Relaxed structures: amorphous Si16Ge5Te79

A learned potential made each cell by melting and quenching, and set its density. DFT then relaxed only the atoms.

A cell of the glass (Ge4Si13Te64), relaxed in r2SCAN-D3:
81
Lattice="14.3428 0 0 0 14.3428 0 0 0 14.3428" pbc="T T T"
Te 12.344 11.887 0.109
Te 13.969 4.635 0.158
Te 10.164 1.866 0.866
Te 10.952 8.168 0.935
Te 6.122 1.307 1.14
Te 5.254 10.104 1.257
Te 9.282 10.332 1.385
Te 4.837 5.16 1.528
Te 2.481 14.059 1.872
Te 3.279 2.795 2.016
Te 2.839 6.927 2.028
Si 13.091 12.776 2.363
Te 1.079 11.783 2.486
Te 6.521 12.19 2.546
Te 9.162 5.065 2.584
Te 12.988 0.94 2.712
Si 11.599 7.603 3.323
Te 11.804 5.077 3.355
Te 13.814 8.866 3.561
Te 1.251 3.589 3.651
Te 11.435 12.09 4.164
Te 6.076 7.319 4.286
Si 8.382 6.338 4.642
Si 11.563 0.235 4.713
Te 4.07 13.923 4.657
Te 5.093 2.183 4.882
Te 3.545 10.452 4.921
Te 7.617 11.317 4.904
Te 9.385 1.389 5.056
Te 10.029 8.232 5.16
Te 2.453 6.391 5.709
Ge 1.746 2.331 5.893
Te 1.54 14.081 5.927
Ge 10.316 3.654 6.222
Te 14.127 9.534 6.279
Si 5.668 10.559 6.311
Te 7.832 4.69 6.426
Si 2.207 8.832 6.412
Te 13.666 2.97 6.792
Te 12.807 0.372 6.957
Te 6.201 8.147 6.951
Te 5.443 2.005 7.64
Si 3.087 2.936 7.816
Te 7.716 13.486 8.184
Te 3.147 5.446 8.278
Te 5.37 11.998 8.404
Te 9.994 11.971 8.477
Te 10.549 6.992 8.686
Te 3.033 9.144 8.774
Te 10.582 2.773 8.98
Te 1.927 1.566 9.634
Te 0.467 9.165 9.893
Te 7.322 9.238 9.912
Ge 11.392 5.029 10.203
Te 7.052 5.244 10.333
Te 13.914 5.492 10.281
Te 8.24 2.781 10.483
Si 9.502 8.221 10.602
Te 13.073 13.137 10.707
Si 10.745 12.107 10.916
Te 5.783 0.57 11.336
Te 3.764 2.419 11.503
Te 11.195 9.722 11.741
Si 8.624 6.507 11.907
Te 0.248 3.471 12.028
Te 2.889 6.051 12.088
Si 1.58 9.626 12.141
Te 7.054 11.037 12.064
Te 3.882 8.6 12.33
Te 9.306 13.532 12.42
Te 2.129 12.023 12.529
Te 10.528 5.093 12.676
Te 11.279 1.151 12.825
Si 14.161 12.953 13.03
Te 5.405 13.558 13.683
Te 7.145 7.187 13.843
Te 0.065 8.732 13.944
Te 0.625 0.734 14.089
Te 7.769 2.971 14.161
Ge 1.4 6.5 14.191
Si 7.348 9.654 14.227

A cell of the glass (Ge4Si13Te64), relaxed in r2SCAN-D3:
81
Lattice="14.3428 0 0 0 14.3428 0 0 0 14.3428" pbc="T T T"
Te 7.638 11.927 0.142
Te 5.08 0.657 0.344
Te 3.738 12.354 0.323
Te 13.906 10.257 0.412
Si 9.002 5.434 0.476
Te 11.263 4.396 0.811
Si 7.177 4.06 1.118
Te 0.969 1.513 1.463
Te 8.061 1.707 1.474
Te 5.529 7.919 1.543
Te 2.659 7.654 1.621
Te 8.917 7.735 1.633
Te 13.218 7.833 1.99
Te 11.577 11.695 2.021
Te 8.783 11.437 2.547
Te 1.961 3.917 2.63
Ge 10.04 3.096 2.697
Te 0.522 13.572 3.246
Si 12.433 9.751 3.444
Te 6.48 4.257 3.515
Si 5.636 6.62 3.692
Te 11.627 1.367 3.774
Te 3.936 11.043 3.904
Te 4.286 0.79 4.005
Te 12.833 5.687 4.15
Si 9.21 7.298 4.118
Si 2.73 13.197 4.451
Si 2.714 2.671 4.678
Te 3.326 6.515 4.736
Te 10.254 5.043 4.822
Te 14.109 11.005 4.901
Te 10.578 9.167 5.089
Te 7.73 0.655 5.243
Te 7.106 7.68 5.461
Si 10.177 0.814 5.799
Te 0.592 1.825 5.832
Te 3.998 4.248 6.228
Te 11.238 12.911 6.158
Si 3.119 10.579 6.267
Te 1.124 8.985 6.417
Te 14.288 4.309 6.826
Te 2.368 12.903 6.951
Te 4.976 9.741 7.719
Te 9.347 11.669 7.738
Te 6.975 13.948 7.688
Te 10.676 1.888 8.037
Te 8.775 3.864 8.216
Te 12.353 7.597 8.206
Te 4.994 1.518 8.351
Te 2.204 7.07 8.732
Ge 0.308 3.562 9.308
Te 8.488 8.314 9.415
Si 6.848 2.839 9.456
Te 11.805 11.248 9.533
Te 0.436 0.996 9.629
Ge 0.072 8.051 9.724
Te 5.769 5.115 9.801
Te 3.866 10.95 9.983
Ge 10.966 8.752 10.072
Te 12.443 4.497 10.534
Te 0.103 10.456 10.633
Te 2.143 4.81 10.765
Te 6.391 11.751 10.823
Te 9.837 13.1 10.801
Si 7.257 9.422 11.351
Te 7.735 1.609 11.48
Te 5.049 0.864 11.896
Te 14.014 6.432 11.877
Si 14.12 1.369 12.028
Te 5.234 8.053 12.028
Te 11.666 2.074 12.193
Si 6.336 5.749 12.172
Te 8.828 5.788 12.33
Te 2.504 13.08 12.348
Te 11.691 8.013 12.453
Te 14.058 13.364 13.046
Te 1.419 2.948 13.117
Te 8.96 9.824 13.143
Te 10.871 13.861 13.255
Te 5.2 4.328 13.932
Te 2.206 9.598 14.033

A cell of the glass (Ge4Si13Te64), relaxed in r2SCAN-D3:
81
Lattice="14.3428 0 0 0 14.3428 0 0 0 14.3428" pbc="T T T"
Te 12.164 9.074 0.207
Te 7.01 4.867 0.459
Te 6.955 0.616 0.792
Si 2.634 10.144 0.777
Si 2.437 7.769 1.018
Te 9.699 0.837 1.339
Te 0.68 11.7 1.338
Te 3.73 2.89 1.375
Te 0.307 6.492 1.405
Te 9.601 4.619 1.539
Te 10.323 12.443 1.622
Si 6.249 2.856 1.732
Te 5.926 8.822 2.074
Te 12.866 0.464 2.209
Te 0.007 2.772 2.524
Te 4.276 10.96 2.54
Te 2.81 0.627 2.624
Te 4.065 6.891 2.74
Te 9.961 9.39 2.757
Te 12.368 4.524 3.431
Te 14.259 8.645 3.37
Si 8.9 4.363 3.982
Te 6.601 3.313 4.199
Te 11.176 7.559 4.455
Te 8.181 10.495 4.637
Si 2.192 1.851 4.831
Te 2.356 4.286 4.864
Te 8.243 0.314 4.983
Te 10.727 2.881 4.971
Te 1.252 11.694 5.015
Te 5.621 13.812 5.007
Te 8.747 6.482 5.337
Te 0.947 7.525 5.718
Te 0.001 1.141 5.855
Te 9.68 12.451 5.853
Te 5.447 8.872 6.222
Te 4.042 1.191 6.609
Te 4.179 6.316 6.689
Si 0.81 9.848 6.719
Si 0.697 13.31 6.845
Ge 4.16 11.51 7.023
Te 12.661 10.137 7.081
Te 6.438 4.847 7.643
Te 13.004 5.05 7.79
Te 12.924 12.692 8.09
Te 2.716 13.701 8.404
Si 6.577 9.403 8.451
Te 8.962 8.51 8.612
Te 2.289 10.18 8.714
Te 6.277 11.842 8.694
Te 10.465 4.715 8.867
Te 2.283 6.787 8.885
Te 9.633 0.443 8.977
Te 2.267 3.972 9.397
Si 14.13 4.157 9.83
Si 10.769 2.461 10.004
Te 5.965 1.284 10.184
Te 13.224 1.808 10.181
Te 7.318 4.547 10.238
Te 5.474 8.17 10.327
Te 12.06 8.506 10.316
Ge 7.834 7.148 10.558
Ge 8.258 0.584 11.167
Te 0.307 7.862 11.33
Te 0.276 11.979 11.423
Te 10.306 11.53 11.662
Si 14.016 5.43 11.831
Te 2.127 1.469 11.875
Te 2.707 13.06 12.126
Te 9.578 2.588 12.249
Te 7.952 12.667 12.42
Ge 11.088 7.698 12.6
Te 4.726 1.731 12.683
Te 3.853 10.022 12.948
Te 3.103 7.144 12.965
Te 8.539 7.843 12.964
Te 11.836 5.237 13.079
Te 1.321 4.62 13.54
Si 13.645 12.439 13.672
Te 13.188 0.56 13.796
Si 11.519 11.468 13.893

A cell of the glass (Ge4Si13Te64), relaxed in r2SCAN-D3:
81
Lattice="14.3428 0 0 0 14.3428 0 0 0 14.3428" pbc="T T T"
Te 3.416 4.266 0.39
Te 6.729 3.495 0.452
Si 4.717 10.344 0.587
Te 10.712 9.503 0.75
Te 3.009 12.233 0.717
Te 8.468 1.33 0.794
Te 7.616 7.174 0.978
Te 0.867 5.34 1.058
Te 1.061 1.418 1.433
Te 6.888 11.302 1.513
Ge 12.879 0.846 1.691
Si 8.482 9.331 1.953
Te 3.847 8.539 2.129
Te 0.174 9.629 2.188
Te 12.098 12.82 2.398
Si 12.165 8.882 2.756
Te 4.972 0.158 2.873
Si 7.326 1.107 3.047
Ge 6.856 3.448 3.082
Te 12.089 6.377 3.095
Te 11.709 2.602 3.231
Te 6.085 7.193 3.282
Te 8.658 5.101 3.885
Te 1.375 1.976 4.141
Te 1.443 13.09 4.104
Te 0.167 6.175 4.397
Te 4.769 4.025 4.547
Te 8.808 9.062 4.479
Si 3.874 1.677 4.563
Te 8.563 14.016 4.667
Te 11.384 10.055 4.843
Ge 10.749 1.06 5.084
Te 1.079 10.439 5.135
Te 3.23 7.722 5.813
Te 12.221 13.463 6.012
Te 5.119 9.721 6.187
Te 8.002 3.514 6.275
Si 1.724 13.745 6.507
Te 14.153 7.635 6.707
Te 3.804 0.766 6.938
Te 10.475 2.704 7.076
Te 14.044 0.763 7.311
Te 7.656 6.684 7.697
Te 1.931 11.471 7.651
Te 1.945 4.376 7.79
Te 12.395 6.024 8.072
Te 3.707 6.424 8.307
Te 8.967 10.393 8.394
Te 4.988 9.659 8.936
Te 6.879 2.551 8.963
Te 13.354 11.913 9.063
Si 7.315 8.661 9.242
Si 14.297 4.956 9.316
Te 6.425 13.353 9.424
Si 7.338 4.943 9.565
Te 1.257 8.691 9.867
Te 9.75 5.135 10.186
Te 13.495 2.77 10.285
Te 11.151 13.063 10.468
Te 4.361 2.567 10.63
Si 10.074 10.784 10.633
Si 13.7 10.096 10.756
Te 2.402 13.453 10.924
Si 4.793 0.024 11.013
Te 11.584 8.829 11.212
Te 5.74 5.743 11.309
Te 0.793 6.29 11.334
Ge 8.004 13.636 11.592
Te 7.362 8.091 11.747
Te 9.937 3.189 12.139
Te 4.221 9.755 12.446
Te 8.347 11.01 12.409
Si 2.457 11.578 12.678
Te 13.991 3.713 12.884
Te 2.659 2.264 12.957
Te 14.331 11.108 12.994
Te 5.878 14.071 13.205
Te 12.427 0.732 13.477
Te 11.42 4.758 13.782
Te 11.023 12.737 14.129
Te 0.436 7.914 14.318

A cell of the glass (Ge4Si13Te64), relaxed in r2SCAN-D3:
81
Lattice="14.3428 0 0 0 14.3428 0 0 0 14.3428" pbc="T T T"
Te 14.17 7.44 0.148
Te 11.235 12.661 0.423
Si 12.442 5.588 0.685
Si 6.949 2.124 0.852
Si 6.894 10.785 1.097
Ge 13.491 13.779 1.187
Te 6.279 4.547 1.345
Te 4.538 11.611 1.447
Te 9.395 1.967 1.501
Te 7.16 8.347 1.498
Te 13.119 9.53 1.457
Te 10.176 8.784 1.56
Si 13.772 3.02 2.053
Te 1.874 2.473 2.347
Te 1.151 12.484 2.288
Te 5.581 0.757 2.476
Te 2.399 7.111 2.452
Te 8.15 12.249 2.732
Te 12.501 1.086 2.991
Te 12.744 5.067 3.14
Si 9.753 10.433 3.46
Te 1.502 9.171 4.058
Te 11.829 11.526 4.424
Te 3.491 5.539 4.497
Te 7.357 1.126 4.553
Te 7.963 3.819 4.575
Si 1.632 1.519 4.686
Te 1.055 13.373 4.839
Te 9.811 6.811 4.889
Te 8.486 9.212 5.23
Te 4.978 12.506 5.529
Te 3.86 2.19 5.649
Te 5.101 8.491 6.047
Te 14.088 2.379 6.165
Si 2.602 8.372 6.199
Te 8.856 12.724 6.499
Te 1.832 5.993 6.61
Te 10.016 1.834 6.894
Si 11.035 11.459 6.868
Te 6.884 4.824 7.007
Ge 4.27 0.106 7.116
Si 9.14 5.978 7.187
Si 4.614 10.683 7.197
Te 11.031 4.333 7.686
Te 2.12 10.336 7.726
Te 12.703 13.043 7.943
Te 11.427 9.294 8.089
Te 6.353 0.84 8.494
Te 1.303 2.292 8.458
Te 2.158 14.013 8.593
Si 7.536 12.967 8.658
Te 9.026 7.994 8.787
Ge 10.888 0.363 8.881
Te 6.027 11.024 9.285
Te 6.256 6.613 9.976
Te 4.255 3.284 10.066
Te 0.353 5.156 10.141
Te 3.668 7.639 10.073
Te 0.374 8.099 10.155
Te 12.232 1.922 10.435
Te 8.288 3.934 10.444
Te 9.2 13.48 10.47
Ge 2.83 5.326 10.927
Te 13.629 13.763 11.331
Te 0.47 10.909 11.487
Te 12.369 7.657 11.712
Si 6.134 3.462 11.791
Te 3.177 11.166 11.922
Te 9.095 9.615 12.028
Te 10.443 3.712 12.17
Te 11.84 10.273 12.477
Te 6.717 7.266 12.747
Te 6.195 1.239 12.974
Te 7.483 11.538 13.066
Si 5.529 5.127 13.373
Te 0.607 0.355 13.512
Te 3.015 5.143 13.532
Te 10.466 0.763 13.639
Te 13.56 3.602 13.926
Te 10.207 6.08 13.978
Te 3.437 9.665 14.203

A cell of the glass (Ge4Si13Te64), relaxed in r2SCAN-D3:
81
Lattice="14.3428 0 0 0 14.3428 0 0 0 14.3428" pbc="T T T"
Te 9.045 5.063 0.19
Te 0.83 13.701 0.519
Te 3.073 10.748 1.08
Si 11.254 4.323 1.305
Te 11.362 11.907 1.25
Te 5.626 2.978 1.387
Te 12.932 6.143 1.753
Te 5.28 7.418 1.75
Si 3.316 1.807 1.895
Si 8.52 0.06 2.128
Te 9.443 8.255 2.064
Te 1.766 3.691 2.233
Si 2.052 12.605 2.449
Te 12.627 1.089 2.467
Te 7.429 12.169 2.6
Si 10.706 13.817 2.747
Si 3.65 9.016 2.804
Te 11.455 9.764 3.065
Te 7.517 1.984 3.376
Te 11.11 3.13 3.524
Te 3.719 14.23 3.52
Te 1.702 7.635 3.688
Te 14.339 11.884 3.726
Te 7.243 8.753 3.842
Te 12.557 6.983 4.466
Te 0.427 1.765 4.889
Te 4.375 10.134 4.972
Si 8.277 12.296 4.989
Te 9.874 6.223 5.157
Te 10.505 13.507 5.225
Te 4.808 2.82 5.371
Si 2.152 9.09 5.683
Te 5.904 5.305 5.841
Te 8.934 9.995 5.797
Si 0.685 10.892 5.92
Te 2.197 3.775 6.017
Te 6.431 13.31 6.375
Te 12.887 9.824 6.706
Te 9.269 2.48 6.858
Te 14.164 0.269 7.064
Te 13.509 5.098 7.259
Te 1.789 12.649 7.34
Te 1.94 7.573 7.693
Te 11.771 2.83 7.9
Te 9.819 6.538 7.857
Te 7.08 9.372 8.271
Ge 7.01 11.967 8.53
Ge 8.499 4.326 8.585
Te 5.965 5.138 8.615
Te 2.562 2.995 8.673
Te 0.152 9.22 9.059
Te 9.254 13.196 9.143
Te 5.637 1.083 9.603
Te 0.269 4.337 9.639
Te 11.102 9.807 9.944
Te 4.982 9.379 10.213
Te 5.15 12.393 10.274
Te 12.721 0.475 10.575
Te 8.989 2.807 10.902
Te 1.022 14.199 10.87
Te 11.472 5.905 10.958
Si 9.971 11.739 11.049
Te 1.987 9.843 11.438
Ge 6.325 2.504 11.615
Te 5.642 4.964 11.989
Ge 11.051 8.251 12.032
Te 1.984 2.163 12.31
Te 13.983 11.053 12.423
Si 10.363 4.291 12.542
Te 8.461 8.26 12.468
Te 11.48 13.232 12.497
Te 8.3 10.975 12.81
Te 2.528 7.611 13.001
Te 5.176 8.504 13.208
Te 12.203 2.997 13.71
Si 6.284 1.356 13.762
Te 12.933 8.914 13.759
Te 4.834 13.678 13.757
Te 3.556 4.454 13.946
Te 8.625 0.532 13.983
Si 2.805 0.752 14.234
